Relaxed structures from a DFT study of Ta substituting for Ru at the Σ5 (310)[001] symmetric tilt grain boundary in CsCl-type RuAl

They can include metastable forms and reference structures, such as a clean host or a free molecule. Learned potentials proposed many of the starting structures, and made any amorphous part.

A bicrystal and its third vector (Al78Ru77Ta), relaxed in r2SCAN:
156
Lattice="8.9491 0 0 0 9.4332 0.0143 -0.0001 0.038 25.0983" pbc="T T T"
Ru 1.493 8.683 0.612
Ru 4.476 8.681 0.612
Ru 7.458 8.683 0.612
Al 0.001 4.095 0.86
Al 2.983 4.097 0.858
Al 5.968 4.097 0.858
Ru 1.492 5.923 1.694
Ru 4.476 5.923 1.69
Ru 7.46 5.923 1.694
Al 0.001 0.983 1.965
Al 2.983 0.981 1.963
Al 5.968 0.981 1.963
Ru 1.493 2.961 2.54
Ru 4.476 2.959 2.533
Ru 7.458 2.961 2.54
Al 0.001 7.755 2.628
Al 2.984 7.754 2.628
Al 5.967 7.754 2.628
Al 0.001 4.803 3.624
Al 2.985 4.803 3.622
Al 5.966 4.803 3.622
Ru 1.493 0.104 3.691
Ru 4.476 0.104 3.688
Ru 7.459 0.104 3.691
Al 0.001 2.03 4.543
Al 2.986 2.03 4.541
Al 5.965 2.03 4.541
Ru 1.492 6.717 4.477
Ru 4.476 6.717 4.475
Ru 7.459 6.717 4.477
Ru 1.493 3.87 5.492
Ru 4.476 3.87 5.489
Ru 7.458 3.87 5.492
Al 0.001 8.548 5.556
Al 2.985 8.549 5.553
Al 5.966 8.549 5.553
Ru 1.495 1.037 6.437
Ru 4.476 1.038 6.44
Ru 7.456 1.037 6.437
Al 0.001 5.804 6.359
Al 2.988 5.806 6.352
Al 5.963 5.806 6.352
Al 0.001 2.876 7.39
Al 2.988 2.878 7.393
Al 5.963 2.878 7.393
Ru 1.496 7.622 7.42
Ru 4.476 7.624 7.417
Ru 7.456 7.622 7.42
Ru 1.505 4.832 8.216
Ru 4.476 4.822 8.218
Ru 7.446 4.832 8.216
Al 0.001 0.111 8.305
Al 2.993 0.114 8.317
Al 5.958 0.114 8.317
Al 0.001 6.602 9.3
Al 2.999 6.601 9.302
Al 5.952 6.601 9.302
Ru 1.497 1.98 9.384
Ru 4.476 1.996 9.41
Ru 7.454 1.98 9.384
Al 0.001 3.962 9.913
Al 2.988 3.951 9.985
Al 5.963 3.951 9.985
Ru 1.508 8.456 10.196
Ru 4.476 8.482 10.207
Ru 7.444 8.456 10.196
Al 0.001 0.731 10.995
Al 2.989 0.817 11.068
Al 5.962 0.817 11.068
Ru 1.494 5.511 11.388
Ru 7.457 5.511 11.388
Ru 4.476 5.577 11.355
Al 0.001 7.618 11.939
Al 2.988 7.637 11.969
Al 5.964 7.637 11.969
Ru 3.119 2.981 12.205
Ru 5.832 2.981 12.206
Ta 0.001 2.948 12.415
Ru 1.486 0.79 13.132
Ru 7.465 0.79 13.132
Ru 4.476 0.82 13.201
Al 3.027 5.443 13.45
Al 5.924 5.444 13.45
Al 0.001 5.531 13.502
Ru 4.476 3.581 14.282
Ru 1.517 3.655 14.256
Ru 7.433 3.655 14.257
Al 0.001 8.509 14.488
Al 2.995 8.512 14.512
Al 5.956 8.512 14.512
Al 2.973 1.745 15.178
Al 5.977 1.745 15.178
Al 0.001 1.769 15.182
Ru 1.511 6.563 15.168
Ru 4.475 6.55 15.187
Ru 7.44 6.563 15.168
Al 0.001 4.707 16.208
Al 2.994 4.707 16.229
Al 5.957 4.707 16.229
Ru 1.486 9.406 16.236
Ru 7.465 9.406 16.236
Ru 4.475 9.405 16.254
Ru 1.491 2.791 17.046
Ru 4.475 2.786 17.05
Ru 7.46 2.791 17.046
Al 0.001 7.483 17.121
Al 2.98 7.492 17.139
Al 5.971 7.492 17.139
Al 0.001 0.954 18.11
Al 2.978 0.951 18.114
Al 5.972 0.951 18.114
Ru 1.492 5.63 18.088
Ru 4.475 5.636 18.099
Ru 7.459 5.63 18.088
Al 0.001 3.704 18.944
Al 2.983 3.699 18.947
Al 5.968 3.699 18.947
Ru 1.488 8.469 19.01
Ru 4.475 8.469 19.012
Ru 7.463 8.469 19.01
Ru 1.489 1.877 19.987
Ru 4.475 1.876 19.986
Ru 7.462 1.877 19.987
Al 0.001 6.619 19.979
Al 2.98 6.624 19.982
Al 5.971 6.624 19.982
Ru 1.493 4.679 20.823
Ru 4.475 4.678 20.821
Ru 7.458 4.679 20.823
Al 0.001 9.384 20.885
Al 2.982 9.386 20.881
Al 5.969 9.386 20.881
Al 0.001 2.897 21.879
Al 2.983 2.895 21.876
Al 5.968 2.895 21.876
Ru 1.493 7.517 21.944
Ru 4.475 7.518 21.941
Ru 7.458 7.517 21.944
Al 0.001 5.553 22.596
Al 2.985 5.553 22.596
Al 5.966 5.553 22.596
Ru 1.493 1.025 22.762
Ru 4.475 1.025 22.76
Ru 7.458 1.025 22.762
Al 0.001 8.706 23.594
Al 2.985 8.706 23.592
Al 5.966 8.706 23.592
Ru 1.492 3.886 23.931
Ru 4.475 3.884 23.931
Ru 7.459 3.886 23.931
Al 0.001 1.853 24.538
Al 2.985 1.855 24.537
Al 5.966 1.855 24.537
Ru 0.001 6.612 24.793
Ru 2.98 6.614 24.791
Ru 5.971 6.614 24.791
